Relaxed point defects in La4Ti3O12 (R-3)

Each is one defect in a periodic cell, named by the atoms that it adds and removes. Nearby atoms may have rearranged, and its site needn't be the most stable one. Unless it was free, the lattice is the bulk crystal's, which may come from another functional.

One interstitial Ni atom (La16NiO48Ti12, charge +4), loosely relaxed in r2SCAN:
77
Lattice="-5.5623 -3.2114 8.7376 0 6.4228 8.7376 -5.5623 3.2114 -8.7376" pbc="T T T"
La -5.554 3.189 -5.25
O -4.344 2.144 -3.264
O -7.068 2.653 -3.259
O -5.26 4.764 -3.249
Ti -8.34 1.584 -2.408
Ti -2.783 1.587 -2.411
Ti -5.56 6.398 -2.405
La -5.56 3.188 -1.335
O -4.091 0.489 -1.171
O -8.655 3.288 -1.193
O -9.613 0.594 -1.077
O -1.29 0.992 -1.069
O -3.088 3.177 -1.065
O -3.962 5.844 -1.142
O -5.795 8.007 -1.092
O -6.84 1.068 -1.03
O -6.777 5.358 -1.047
Ti -8.34 4.789 -0.008
Ti -2.782 4.791 -0.01
Ti -5.56 9.61 -0.009
O -5.159 1.593 1.044
O -7.123 3.612 1.009
O -4.387 4.315 1.035
La -8.419 1.497 1.178
La -2.672 1.545 1.179
La -5.58 6.5 1.173
Ti -5.56 3.179 1.935
O -8.663 0.034 3.191
O -3.126 0.028 3.163
O -1.28 2.076 3.199
O -9.51 2.66 3.168
O -4.046 6.872 3.168
O -6.735 7.455 3.201
O -6.654 2.125 3.287
O -4.092 2.77 3.283
O -5.942 4.661 3.279
La -5.542 -0.109 3.52
La -8.422 4.823 3.513
La -2.716 4.847 3.511
Ni -5.56 3.187 4.356
La -8.398 1.519 5.206
La -2.698 1.564 5.214
La -5.575 6.473 5.203
O -5.182 1.713 5.436
O -7.026 3.603 5.428
O -4.462 4.246 5.427
O -4.387 -1.08 5.522
O -7.074 -0.502 5.549
O -1.605 3.72 5.548
O -9.834 4.298 5.525
O -2.457 6.338 5.527
O -7.993 6.348 5.553
Ti -5.559 3.192 6.783
La -5.54 -0.127 7.549
La -8.443 4.829 7.544
La -2.701 4.875 7.546
O -6.74 2.063 7.681
O -3.997 2.756 7.701
O -5.957 4.787 7.667
Ti -5.556 6.397 8.729
O -4.279 5.306 9.744
O -5.331 -1.632 9.81
O -4.353 1.012 9.755
O -8.028 3.207 9.781
O -9.828 5.382 9.785
O -1.505 5.778 9.8
O -7.171 0.542 9.877
O -2.467 3.083 9.911
O -7.022 5.888 9.891
La -5.555 3.186 10.052
Ti -5.556 -0.025 11.125
Ti -8.336 4.783 11.13
Ti -2.778 4.788 11.128
O -5.843 1.611 11.972
O -4.058 3.734 11.978
O -6.78 4.223 11.984
La -5.56 3.187 13.979

One interstitial Ni atom (La16NiO48Ti12), loosely relaxed in r2SCAN:
77
Lattice="-5.5623 -3.2114 8.7376 0 6.4228 8.7376 -5.5623 3.2114 -8.7376" pbc="T T T"
La -5.502 3.2 -5.256
O -4.371 2.104 -3.236
O -7.072 2.662 -3.218
O -5.281 4.76 -3.23
Ti -8.358 1.587 -2.394
Ti -2.771 1.622 -2.409
Ti -5.562 6.414 -2.412
La -5.577 3.216 -1.239
O -9.571 0.535 -1.078
O -4.043 0.532 -1.08
O -1.25 1.067 -1.072
O -3.118 3.201 -1.111
O -8.662 3.258 -1.138
O -6.835 5.41 -1.107
O -4.022 5.865 -1.146
O -5.836 8.056 -1.147
O -6.821 1.09 -1.023
O -7.06 3.699 0.938
O -4.338 4.295 1.024
La -8.335 1.593 1.175
O -5.232 1.553 1.153
La -2.78 1.585 1.205
O -7.975 6.307 1.223
La -5.566 6.424 1.186
Ti -5.565 3.265 2.253
O -1.241 2.023 3.145
O -7.001 2.296 3.149
O -5.95 4.889 3.146
O -8.682 0.008 3.191
O -3.13 0.008 3.174
O -9.589 2.652 3.222
O -3.933 2.787 3.226
O -4.036 6.884 3.189
O -6.705 7.56 3.206
La -5.538 -0.283 3.382
La -8.335 4.764 3.504
La -2.765 4.845 3.545
Ni -5.564 2.069 4.263
La -2.632 1.548 5.148
La -8.343 1.603 5.198
La -5.587 6.433 5.191
O -4.395 -1.154 5.519
O -7.086 -0.479 5.523
O -1.582 3.739 5.484
O -9.873 4.316 5.488
O -7.988 6.381 5.522
O -2.403 6.386 5.542
O -7.171 3.754 5.581
O -4.339 4.41 5.588
O -4.848 1.592 5.863
Ti -5.549 3.27 6.472
La -5.55 -0.037 7.548
La -8.373 4.794 7.514
La -2.752 4.851 7.519
O -6.798 2.096 7.624
O -5.945 4.827 7.694
O -4.042 2.856 7.886
Ti -8.338 1.585 8.706
Ti -2.786 1.613 8.712
Ti -5.56 6.422 8.729
Ti -0.004 6.42 8.723
O -8.047 3.219 9.748
O -5.242 -1.642 9.803
O -7.13 0.516 9.792
O -4.317 1.008 9.807
O -9.904 5.336 9.814
O -4.324 5.304 9.805
O -1.56 5.833 9.762
La -5.558 3.155 9.921
O -7.072 5.888 9.888
Ti -5.563 -0.021 11.102
Ti -8.364 4.787 11.083
Ti -2.749 4.779 11.112
O -5.91 1.609 11.923
O -6.816 4.169 11.944
O -4.055 3.716 11.954
La -5.553 3.144 13.976

One interstitial Ni atom (La16NiO48Ti12, charge +1, atomic moments summing to 1 μB), loosely relaxed in r2SCAN:
77
Lattice="-5.5623 -3.2114 8.7376 0 6.4228 8.7376 -5.5623 3.2114 -8.7376" pbc="T T T"
La -5.564 3.214 -5.212
O -4.37 2.126 -3.214
O -7.084 2.711 -3.22
O -5.198 4.778 -3.212
Ti -8.349 1.617 -2.384
Ti -2.77 1.616 -2.393
Ti -5.564 6.415 -2.402
O -4.081 0.472 -1.163
La -5.554 3.216 -1.243
O -8.686 3.29 -1.174
O -9.609 0.583 -1.08
O -3.091 3.189 -1.074
O -6.799 5.374 -1.066
O -3.993 5.903 -1.108
O -5.838 8.062 -1.123
O -6.827 1.081 -1.046
O -1.27 1.081 -1.046
Ti -8.345 4.804 0.003
Ti -2.821 4.798 0.01
O -5.145 1.566 1.047
O -7.142 3.639 0.994
O -4.405 4.285 0.977
La -8.402 1.538 1.201
La -2.719 1.609 1.218
La -5.568 6.435 1.222
Ti -5.632 3.125 2.132
O -6.832 1.944 3.073
O -5.967 4.833 3.137
O -8.753 0.007 3.223
O -3.15 0.048 3.182
O -1.232 2.076 3.222
O -9.512 2.706 3.206
O -3.933 2.816 3.18
O -4.037 6.886 3.222
O -6.748 7.537 3.217
La -5.577 -0.052 3.498
La -8.375 4.852 3.51
La -2.684 4.873 3.518
Ni -5.341 3.454 4.358
La -8.328 1.619 5.19
La -2.756 1.571 5.208
La -5.578 6.494 5.25
O -4.386 -1.083 5.522
O -7.092 -0.454 5.532
O -5.16 1.666 5.5
O -7.097 3.705 5.48
O -1.609 3.702 5.522
O -9.868 4.33 5.518
O -8.008 6.393 5.542
O -2.359 6.404 5.539
O -4.339 4.471 5.712
Ti -5.576 3.218 6.653
La -5.559 -0.035 7.525
La -8.424 4.831 7.527
La -2.736 4.849 7.535
O -6.799 2.089 7.665
O -4.04 2.739 7.753
O -6.01 4.778 7.754
Ti -5.561 6.405 8.743
Ti -0.014 6.416 8.739
O -5.296 -1.635 9.847
O -4.35 1.034 9.791
O -8.049 3.184 9.838
O -9.858 5.349 9.785
O -4.3 5.302 9.771
O -1.54 5.838 9.799
O -7.145 0.548 9.862
O -2.449 3.115 9.911
O -7.062 5.916 9.909
La -5.573 3.197 10.001
Ti -5.547 -0.009 11.13
Ti -8.359 4.807 11.137
Ti -2.782 4.819 11.124
O -5.867 1.637 11.963
O -4.045 3.724 11.962
O -6.772 4.266 11.971
La -5.531 3.215 13.984

One interstitial Ni atom (La16NiO48Ti12, charge +3, atomic moments summing to 2.8 μB), loosely relaxed in r2SCAN:
77
Lattice="-5.5623 -3.2114 8.7376 0 6.4228 8.7376 -5.5623 3.2114 -8.7376" pbc="T T T"
La -5.572 3.217 -5.243
O -4.35 2.158 -3.246
O -7.072 2.679 -3.237
O -5.256 4.786 -3.235
Ti -8.344 1.602 -2.39
Ti -2.775 1.621 -2.403
Ti -5.57 6.424 -2.393
La -5.558 3.215 -1.312
O -4.09 0.499 -1.174
O -8.677 3.328 -1.203
O -9.603 0.608 -1.064
O -1.282 1.046 -1.057
O -3.088 3.206 -1.069
O -3.978 5.87 -1.126
O -5.811 8.051 -1.107
O -6.836 1.093 -1.027
O -6.79 5.387 -1.045
Ti -5.563 0 0
Ti -0.001 0 0
Ti -2.782 4.817 0
O -5.146 1.612 1.029
O -7.115 3.621 0.969
O -4.375 4.314 1.036
La -8.414 1.526 1.205
La -2.689 1.586 1.194
La -5.576 6.492 1.204
Ti -5.587 3.19 1.967
O -8.709 0.038 3.206
O -3.133 0.056 3.183
O -6.709 2.079 3.197
O -1.266 2.103 3.212
O -9.508 2.696 3.191
O -5.971 4.744 3.194
O -4.043 6.884 3.199
O -6.741 7.512 3.213
O -4.045 2.787 3.252
La -5.557 -0.079 3.513
La -8.413 4.863 3.513
La -2.717 4.856 3.536
Ni -5.562 3.211 4.369
La -8.407 1.566 5.203
La -2.712 1.563 5.223
La -5.572 6.503 5.225
O -4.385 -1.088 5.525
O -7.082 -0.461 5.539
O -5.154 1.68 5.543
O -7.08 3.637 5.485
O -1.617 3.727 5.546
O -9.858 4.319 5.525
O -4.418 4.346 5.54
O -2.417 6.385 5.531
O -7.994 6.368 5.555
Ti -5.54 3.234 6.77
La -5.552 -0.069 7.534
La -8.437 4.839 7.545
La -2.712 4.895 7.531
O -6.753 2.109 7.699
O -5.981 4.811 7.709
O -4.011 2.8 7.768
Ti -2.782 1.606 8.737
O -5.315 -1.628 9.845
O -4.336 1.036 9.782
O -8.04 3.215 9.806
O -4.29 5.33 9.764
O -9.846 5.377 9.795
O -1.524 5.816 9.801
O -7.148 0.553 9.864
O -2.45 3.095 9.941
O -7.037 5.923 9.91
La -5.567 3.208 10.049
Ti -5.555 -0.001 11.131
Ti -8.351 4.803 11.14
Ti -2.782 4.822 11.127
O -5.868 1.638 11.972
O -4.055 3.746 11.975
O -6.776 4.264 11.983
La -5.553 3.205 13.981

One interstitial Ni atom (La44NiO132Ti33, charge +2, atomic moments summing to 1.9 μB), relaxed in r2SCAN:
210
Lattice="-11.1246 -3.2114 8.7376 -2.7811 -11.2399 -8.7376 11.1246 -9.6342 0" pbc="T T T"
O 0.311 -14.454 -7.66
O 4.029 -16.552 -7.645
La 2.737 -14.486 -7.559
O -1.547 -12.313 -7.649
La 5.584 -19.269 -7.524
Ti 8.348 -17.658 -6.353
Ti 0.005 -12.845 -6.353
Ti 2.782 -17.653 -6.348
O 4.402 -13.981 -5.558
O 5.199 -20.834 -5.53
O 1.554 -18.797 -5.534
O 7.107 -18.788 -5.529
O 4.387 -18.159 -5.53
O 2.42 -16.01 -5.531
O 7.971 -16.013 -5.539
O -1.223 -13.988 -5.528
O -3.937 -13.32 -5.523
O 1.619 -13.344 -5.541
O -0.352 -11.207 -5.528
O -1.179 -8.528 -5.528
La 2.788 -20.869 -5.196
La 0 -16.061 -5.22
La 5.57 -16.09 -5.233
La -2.77 -11.226 -5.215
La 2.744 -11.224 -5.227
Ni 5.562 -12.847 -4.37
La 0.003 -19.266 -3.524
La 2.755 -14.47 -3.508
La 8.38 -14.467 -3.511
La -2.773 -14.448 -3.539
La -5.555 -9.635 -3.524
La -0.004 -9.626 -3.517
O 1.235 -21.332 -3.204
O -2.393 -19.308 -3.218
O 3.158 -19.293 -3.206
O -4.377 -17.168 -3.233
O 1.188 -17.151 -3.213
O 6.739 -17.147 -3.208
O -1.539 -16.53 -3.216
O 4.026 -16.51 -3.198
O -5.186 -14.478 -3.226
O 0.371 -14.48 -3.207
O 5.966 -14.415 -3.18
O 4 -12.403 -3.186
O -7.161 -12.337 -3.206
O -1.597 -12.343 -3.205
O -4.328 -11.686 -3.213
O 1.248 -11.703 -3.207
O 6.721 -11.711 -3.182
O -2.41 -9.658 -3.202
O 3.152 -9.678 -3.198
O 1.178 -7.529 -3.211
O -1.541 -6.894 -3.206
Ti -0.005 -22.473 -2.392
Ti -2.775 -17.672 -2.401
Ti 2.786 -17.655 -2.387
Ti -5.553 -12.837 -2.396
Ti 0.006 -12.836 -2.389
Ti -2.783 -8.023 -2.381
Ti 2.776 -8.033 -2.385
Ti 5.561 -12.841 -2
La -5.56 -16.062 -1.311
La -2.777 -20.881 -1.214
La 0.007 -16.072 -1.216
La 5.569 -16.104 -1.187
La -8.334 -11.222 -1.216
La -2.778 -11.226 -1.212
La 2.726 -11.216 -1.183
La 8.386 -11.204 -1.181
La 0.003 -6.423 -1.203
O -0.327 -20.868 -1.09
O -4.024 -18.779 -1.128
O 1.548 -18.735 -1.087
O -6.8 -18.187 -1.088
O -1.237 -18.188 -1.073
O -3.098 -16.056 -1.099
O -8.697 -16.026 -1.133
O 2.46 -16.038 -1.084
O -12.352 -13.922 -1.076
O -6.787 -13.927 -1.096
O -1.206 -13.931 -1.081
O -3.974 -13.357 -1.119
O 1.581 -13.364 -1.086
O -9.567 -13.347 -1.086
O -5.877 -11.24 -1.078
O -0.313 -11.231 -1.086
O -4.022 -9.094 -1.085
O 1.539 -9.101 -1.083
O 7.093 -9.139 -1.095
O -6.799 -8.557 -1.075
O 4.339 -8.562 -1.077
O -1.24 -8.541 -1.068
O -3.12 -6.384 -1.097
O 2.463 -6.422 -1.088
O -1.247 -4.297 -1.078
O 1.546 -3.744 -1.089
O -0.312 -1.602 -1.079
O 4.372 -13.956 -0.998
O 7.111 -13.305 -0.984
O 5.184 -11.258 -0.997
Ti -5.569 -19.306 -0.053
Ti -8.374 -14.429 -0.052
Ti -2.743 -14.439 -0.052
Ti 0.011 -19.279 -0.009
Ti -13.893 -14.446 0.007
Ti -5.562 -9.633 -0.001
Ti -0.012 -9.623 0.009
Ti -2.753 -4.838 0.05
Ti 2.766 -4.822 -0.007
Ti 2.745 -14.463 0.052
Ti 5.568 -9.595 0.051
O -5.185 -17.645 0.997
O -7.112 -15.597 0.982
O -4.372 -14.948 0.994
O -2.464 -22.48 1.086
O -4.341 -20.34 1.076
O -1.539 -19.802 1.083
O 0.314 -17.67 1.085
O -1.581 -15.538 1.087
O 3.976 -15.546 1.117
O -9.878 -14.971 1.078
O 1.207 -14.97 1.082
O -8.005 -12.884 1.097
O -2.461 -12.866 1.084
O 3.101 -12.846 1.1
O -9.886 -10.728 1.069
O -4.327 -10.711 1.074
O 1.237 -10.714 1.072
O 6.799 -10.714 1.088
O -7.103 -10.175 1.084
O -1.548 -10.167 1.087
O 9.573 -10.164 1.073
O 4.025 -10.123 1.129
O -5.247 -8.028 1.077
O 0.326 -8.035 1.09
O 5.906 -8.013 1.082
O -1.559 -5.92 1.087
O 4.017 -5.888 1.081
O -4.337 -5.34 1.095
O 1.227 -5.347 1.076
O -2.43 -3.241 1.132
La -2.728 -17.688 1.182
La -11.13 -12.846 1.203
La -5.57 -12.798 1.184
La -0.006 -12.828 1.214
La -8.346 -8.041 1.213
La -2.789 -8.045 1.215
La 2.775 -8.022 1.215
La 0.016 -3.204 1.215
La 5.561 -12.84 1.311
Ti -5.562 -16.061 1.999
Ti -0.005 -16.065 2.39
Ti -8.342 -11.246 2.38
Ti -2.787 -11.246 2.386
Ti 2.775 -11.23 2.401
Ti -5.57 -6.431 2.395
Ti 0.005 -6.43 2.393
Ti -2.767 -1.6 2.397
O -1.248 -17.199 3.207
O -3.999 -16.499 3.184
O -5.966 -14.488 3.177
O -0.37 -14.422 3.207
O -9.584 -12.375 3.205
O -4.027 -12.393 3.198
O 1.539 -12.372 3.215
O -6.74 -11.757 3.207
O -1.189 -11.752 3.212
O 4.379 -11.732 3.234
O -8.714 -9.611 3.202
O -3.158 -9.609 3.207
O 2.393 -9.595 3.219
O -6.795 -7.582 3.212
O -1.234 -7.571 3.205
O -9.528 -6.926 3.205
O -3.962 -6.932 3.206
O 1.612 -6.914 3.205
O -5.938 -4.79 3.226
O -0.37 -4.783 3.196
O -4.01 -2.737 3.225
La 2.773 -14.454 3.539
La -2.754 -14.431 3.509
La -11.12 -9.642 3.514
La -5.572 -9.635 3.522
La -0.004 -9.639 3.527
La -2.779 -4.823 3.514
La -5.571 -12.812 5.231
La -0.001 -12.841 5.221
La -8.354 -8.041 5.213
La -2.787 -8.029 5.201
La -5.565 -3.207 5.225
O -1.619 -15.558 5.541
O -2.42 -12.892 5.531
O -4.387 -10.743 5.528
O 1.17 -10.748 5.533
O -7.108 -10.114 5.528
O -1.555 -10.105 5.534
O -10.773 -8.062 5.528
O -5.199 -8.068 5.53
O -7.189 -5.948 5.522
O -9.902 -5.281 5.528
O -4.334 -5.29 5.512
O -7.975 -3.245 5.542
Ti -2.783 -11.249 6.347
Ti -5.577 -6.427 6.339
Ti -11.13 -6.424 6.352
La -5.585 -9.633 7.523
La -8.36 -4.825 7.524
O -1.238 -11.775 7.657
O -3.126 -9.649 7.655
O -6.793 -7.498 7.664

One interstitial N atom (La16NO48Ti12, charge -3), loosely relaxed in r2SCAN:
77
Lattice="-5.5623 -3.2114 8.7376 0 6.4228 8.7376 -5.5623 3.2114 -8.7376" pbc="T T T"
La -5.618 3.134 -5.235
O -4.368 2.045 -3.222
O -7.105 2.751 -3.215
O -5.137 4.807 -3.231
Ti -8.293 1.546 -2.364
Ti -2.748 1.588 -2.354
Ti -5.529 6.422 -2.352
O -6.664 0.801 -1.433
La -5.517 3.177 -1.362
O -3.067 3.305 -1.192
O -1.185 1.102 -1.093
O -5.9 8.099 -1.143
O -9.479 0.529 -1.001
O -8.585 3.177 -1.014
O -6.747 5.277 -1.035
O -4.019 5.953 -1.037
O -3.961 0.656 -0.926
Ti -8.313 4.81 0.028
Ti -2.793 4.788 0.001
Ti -5.54 0.256 0.213
O -6.295 2.135 0.495
O -4.372 4.166 0.996
La -8.431 1.649 1.274
La -2.644 1.563 1.305
La -5.549 6.321 1.278
O -7.384 4 1.432
N -4.817 1.123 1.754
Ti -5.545 2.945 2.216
O -8.776 0.047 3.219
O -9.514 2.786 3.208
O -5.742 4.82 3.237
O -4.004 6.945 3.232
O -6.723 7.404 3.206
O -2.957 -0.08 3.29
O -6.822 2.069 3.282
O -1.161 2.051 3.26
O -3.842 2.766 3.311
La -2.885 4.815 3.528
La -5.47 -0.048 3.625
La -8.172 4.786 3.552
La -8.305 1.594 5.227
La -2.767 1.646 5.235
La -5.573 6.379 5.235
O -8.104 6.374 5.446
O -7.117 -0.476 5.53
O -9.88 4.321 5.542
O -4.385 -1.157 5.607
O -5.166 1.544 5.593
O -7.136 3.737 5.582
O -1.597 3.679 5.578
O -4.302 4.365 5.617
O -2.413 6.375 5.575
Ti -5.535 3.233 6.439
La -5.519 -0.003 7.567
O -3.962 2.654 7.647
La -8.241 4.842 7.592
La -2.823 4.836 7.63
O -6.793 2.091 7.677
O -5.842 4.648 7.769
Ti -11.097 6.393 8.744
O -4.47 1.085 9.744
O -2.404 3.29 9.722
O -5.303 -1.592 9.821
O -8.06 3.205 9.839
O -4.22 5.197 9.767
O -9.893 5.312 9.809
O -7.147 5.913 9.79
O -7.179 0.559 9.878
La -5.588 3.241 9.92
O -1.452 5.869 9.852
Ti -8.335 4.841 11.13
Ti -2.805 4.755 11.099
Ti -5.556 0.053 11.151
O -4.022 3.62 11.921
O -6.743 4.331 11.946
O -5.992 1.646 11.986
La -5.533 3.144 13.95

One interstitial N atom (La16NO48Ti12, charge +1), loosely relaxed in r2SCAN:
77
Lattice="-5.5623 -3.2114 8.7376 0 6.4228 8.7376 -5.5623 3.2114 -8.7376" pbc="T T T"
La -5.56 3.255 -5.283
O -4.333 2.14 -3.203
O -7.04 2.653 -3.202
O -5.244 4.784 -3.225
Ti -2.737 1.645 -2.378
Ti -5.569 6.426 -2.376
Ti -8.362 1.607 -2.345
La -5.515 3.215 -1.204
O -9.595 0.519 -1.09
O -8.63 3.191 -1.084
O -3.098 3.213 -1.075
O -6.807 5.304 -1.103
O -5.899 8.06 -1.114
O -4.004 0.578 -1.016
O -6.775 1.088 -1.027
O -1.215 1.162 -1.025
O -4.083 5.861 -1.028
Ti -5.546 0.026 0.005
Ti -8.33 4.798 0.004
Ti -2.774 4.808 0.008
La -2.755 1.63 1.147
O -7.101 3.729 1.074
O -5.174 1.532 1.243
La -8.383 1.584 1.174
O -4.247 4.203 1.203
La -5.571 6.355 1.216
Ti -5.684 3.199 2.462
O -6.979 1.95 3.069
O -6.747 7.565 3.146
O -8.771 -0.011 3.192
O -3.16 0.062 3.172
O -1.305 2.119 3.196
O -9.563 2.715 3.211
O -6.052 4.888 3.17
O -4.049 6.876 3.202
La -5.607 -0.148 3.349
La -8.439 4.845 3.541
O -3.949 2.822 3.623
La -2.688 4.958 3.65
N -5.13 2.805 4.397
O -5.27 1.586 5.094
La -8.331 1.586 5.184
La -5.639 6.569 5.175
La -2.628 1.501 5.321
O -7.07 -0.444 5.53
O -7.212 3.741 5.546
O -8.045 6.402 5.54
O -4.349 -1.019 5.55
O -1.627 3.689 5.554
O -9.891 4.342 5.555
O -2.281 6.431 5.588
O -4.296 4.73 5.664
Ti -5.53 3.396 6.312
O -4.016 2.588 7.418
La -8.354 4.78 7.547
La -5.554 0.04 7.577
O -6.814 2.102 7.562
La -2.788 4.831 7.551
O -5.899 4.794 7.678
Ti -0.019 6.401 8.737
O -7.029 0.527 9.744
O -4.341 1.067 9.758
O -8.019 3.207 9.774
O -2.525 3.193 9.766
O -9.916 5.294 9.791
O -4.355 5.302 9.81
O -1.594 5.903 9.772
O -5.256 -1.676 9.889
La -5.577 3.196 9.931
O -7.099 5.886 9.859
Ti -5.586 0.002 11.124
Ti -8.39 4.802 11.091
Ti -2.796 4.855 11.099
O -6.816 4.216 11.942
O -5.866 1.644 11.952
O -4.052 3.744 11.952
La -5.49 3.266 14.033

One interstitial N atom (La16NO48Ti12, charge +3), loosely relaxed in r2SCAN:
77
Lattice="-5.5623 -3.2114 8.7376 0 6.4228 8.7376 -5.5623 3.2114 -8.7376" pbc="T T T"
La -5.553 3.183 -5.251
O -4.335 2.169 -3.207
O -7.087 2.704 -3.229
O -5.299 4.772 -3.2
Ti -8.321 1.616 -2.385
Ti -2.754 1.607 -2.361
Ti -5.549 6.423 -2.37
La -5.569 3.214 -1.202
O -4.056 0.533 -1.078
O -9.615 0.566 -1.102
O -8.624 3.204 -1.053
O -3.104 3.231 -1.08
O -4.038 5.881 -1.085
O -5.836 8.095 -1.142
O -6.822 1.099 -1.027
O -1.261 1.115 -1.024
O -6.785 5.378 -0.994
Ti -0.021 0.031 0.017
Ti -8.284 4.745 0.045
Ti -5.552 0.075 0.056
O -4.398 4.287 1.033
La -8.359 1.575 1.184
O -5.26 1.583 1.184
La -2.746 1.651 1.205
O -7.167 3.689 1.167
La -5.583 6.447 1.194
Ti -5.404 3.341 2.362
O -3.768 2.852 3.13
O -5.972 4.947 3.113
O -8.703 0.035 3.206
O -3.156 0.066 3.153
O -1.185 2.044 3.197
O -9.473 2.704 3.188
O -4.05 6.932 3.216
O -6.772 7.541 3.201
O -6.797 1.926 3.423
La -5.53 -0.256 3.487
La -8.423 4.888 3.453
La -2.663 4.939 3.578
N -6.029 2.7 4.284
La -2.701 1.618 5.106
O -5.328 1.837 5.144
O -6.91 3.436 5.113
La -5.571 6.488 5.205
La -8.501 1.445 5.311
O -1.597 3.716 5.55
O -4.367 -0.987 5.564
O -7.069 -0.484 5.559
O -9.792 4.282 5.556
O -4.339 4.435 5.584
O -7.984 6.357 5.559
O -2.352 6.383 5.597
Ti -5.437 3.368 6.617
O -6.837 2.132 7.529
La -5.54 -0.032 7.609
O -4.049 2.63 7.57
O -6.01 4.811 7.609
La -8.456 4.852 7.639
La -2.713 4.851 7.563
Ti -8.309 1.633 8.723
O -5.241 -1.584 9.799
O -7.096 0.598 9.82
O -4.356 1.076 9.789
O -8.054 3.228 9.778
O -4.364 5.303 9.77
O -9.879 5.374 9.796
O -1.545 5.865 9.79
O -2.541 3.178 9.863
O -7.094 5.872 9.856
La -5.576 3.181 10.009
Ti -5.51 -0.008 11.144
Ti -8.367 4.824 11.125
Ti -2.775 4.832 11.091
O -5.803 1.629 11.997
O -4.083 3.812 11.992
O -6.814 4.185 11.969
La -5.493 3.188 14.07

One interstitial N atom (La16NO48Ti12, charge +5), loosely relaxed in r2SCAN:
77
Lattice="-5.5623 -3.2114 8.7376 0 6.4228 8.7376 -5.5623 3.2114 -8.7376" pbc="T T T"
La -5.564 3.212 -5.325
O -4.308 2.182 -3.317
O -7.083 2.634 -3.32
O -5.305 4.815 -3.315
Ti -8.328 1.585 -2.395
Ti -2.771 1.638 -2.395
Ti -5.594 6.421 -2.394
La -5.565 3.213 -1.59
O -9.599 0.569 -1.097
O -4.107 0.598 -1.098
O -1.251 1.046 -1.097
O -8.564 3.275 -1.119
O -4.018 5.792 -1.097
O -5.832 8.044 -1.12
O -6.832 1.11 -1.013
O -3.109 3.178 -1.022
O -6.754 5.368 -1.01
O -5.21 1.994 1.027
O -6.784 3.506 1.021
O -4.686 4.114 1.026
N -5.559 3.203 1.054
La -8.385 1.48 1.197
La -2.651 1.63 1.188
La -5.65 6.513 1.197
O -3.158 0.097 3.138
O -9.463 2.684 3.144
O -8.706 -0.003 3.156
O -6.724 1.936 3.217
O -1.214 2.104 3.161
O -3.878 2.842 3.215
O -6.081 4.857 3.21
O -4.077 6.864 3.153
O -6.78 7.537 3.159
La -5.593 -0.178 3.535
La -8.483 4.924 3.52
La -2.623 4.893 3.528
Ti -5.564 3.213 3.874
La -8.395 1.574 5.106
La -2.722 1.583 5.106
La -5.569 6.483 5.11
O -5.143 1.724 5.39
O -7.056 3.595 5.379
O -4.48 4.315 5.378
O -7.071 -0.463 5.548
O -1.621 3.749 5.546
O -9.858 4.305 5.548
O -8.003 6.356 5.549
O -4.372 -1.067 5.555
O -2.459 6.387 5.558
Ti -5.56 3.214 6.5
La -5.484 -0.1 7.518
La -8.47 4.8 7.514
La -2.731 4.944 7.515
O -6.734 2.09 7.624
O -3.994 2.778 7.625
O -5.962 4.811 7.597
Ti -8.213 1.622 8.601
Ti -2.862 1.714 8.601
Ti -5.615 6.302 8.6
O -4.273 1.049 9.75
O -4.341 5.396 9.746
O -5.292 -1.617 9.797
O -7.132 0.587 9.848
O -8.08 3.141 9.787
O -9.86 5.368 9.774
O -1.536 5.839 9.772
O -2.514 3.127 9.879
O -7.03 5.882 9.86
La -5.567 3.213 10.023
Ti -5.501 -0.004 11.096
Ti -8.38 4.762 11.101
Ti -2.812 4.872 11.098
O -5.752 1.634 11.958
O -4.105 3.84 11.965
O -6.836 4.167 11.968
La -5.566 3.21 14.028
Ti -5.561 3.21 17.446

One interstitial N atom (La16NO48Ti12, charge -2, atomic moments summing to 0.8 μB), loosely relaxed in r2SCAN:
77
Lattice="-5.5623 -3.2114 8.7376 0 6.4228 8.7376 -5.5623 3.2114 -8.7376" pbc="T T T"
La -5.591 3.136 -5.242
O -4.374 2.049 -3.216
O -7.116 2.745 -3.233
O -5.154 4.796 -3.227
Ti -8.304 1.551 -2.366
Ti -2.752 1.59 -2.358
Ti -5.54 6.412 -2.353
O -6.667 0.829 -1.408
La -5.536 3.171 -1.344
O -3.081 3.281 -1.156
O -1.191 1.117 -1.073
O -5.896 8.094 -1.133
O -9.491 0.521 -1.013
O -3.959 0.617 -0.966
O -8.549 3.153 -0.99
O -6.745 5.284 -1.032
O -4.016 5.943 -1.044
Ti -8.31 4.81 0.033
Ti -2.797 4.793 0.004
Ti -5.535 0.141 0.138
O -6.152 2.075 0.596
O -4.366 4.189 1.023
La -2.626 1.597 1.242
La -8.388 1.648 1.276
La -5.554 6.343 1.257
O -7.361 3.982 1.417
N -4.866 1.095 1.684
Ti -5.512 3.044 2.327
O -8.747 0.044 3.218
O -1.174 2.042 3.236
O -9.504 2.767 3.213
O -5.759 4.795 3.239
O -4.018 6.937 3.234
O -6.743 7.422 3.203
O -3.059 -0.039 3.251
O -6.798 2.078 3.298
O -3.854 2.783 3.298
La -8.214 4.797 3.536
La -2.837 4.85 3.546
La -5.542 -0.06 3.658
La -8.319 1.61 5.244
La -2.767 1.632 5.213
La -5.587 6.384 5.245
O -7.12 -0.455 5.548
O -9.875 4.306 5.543
O -8.106 6.374 5.452
O -4.388 -1.139 5.611
O -5.168 1.556 5.579
O -7.133 3.747 5.576
O -1.598 3.676 5.57
O -4.302 4.37 5.604
O -2.386 6.381 5.573
Ti -5.53 3.231 6.423
La -5.513 0.01 7.573
O -3.97 2.637 7.64
La -8.257 4.834 7.591
La -2.814 4.818 7.611
O -6.798 2.108 7.672
O -5.831 4.69 7.753
Ti -11.095 6.399 8.747
O -2.417 3.297 9.726
O -4.241 5.196 9.744
O -5.277 -1.588 9.823
O -4.449 1.087 9.756
O -8.065 3.194 9.848
O -9.91 5.311 9.824
O -7.163 5.887 9.769
O -7.154 0.559 9.865
La -5.593 3.223 9.926
O -1.468 5.899 9.862
Ti -5.545 0.039 11.148
Ti -8.341 4.833 11.124
Ti -2.812 4.774 11.101
O -4.029 3.637 11.922
O -5.966 1.638 11.99
O -6.755 4.314 11.953
La -5.517 3.138 13.969
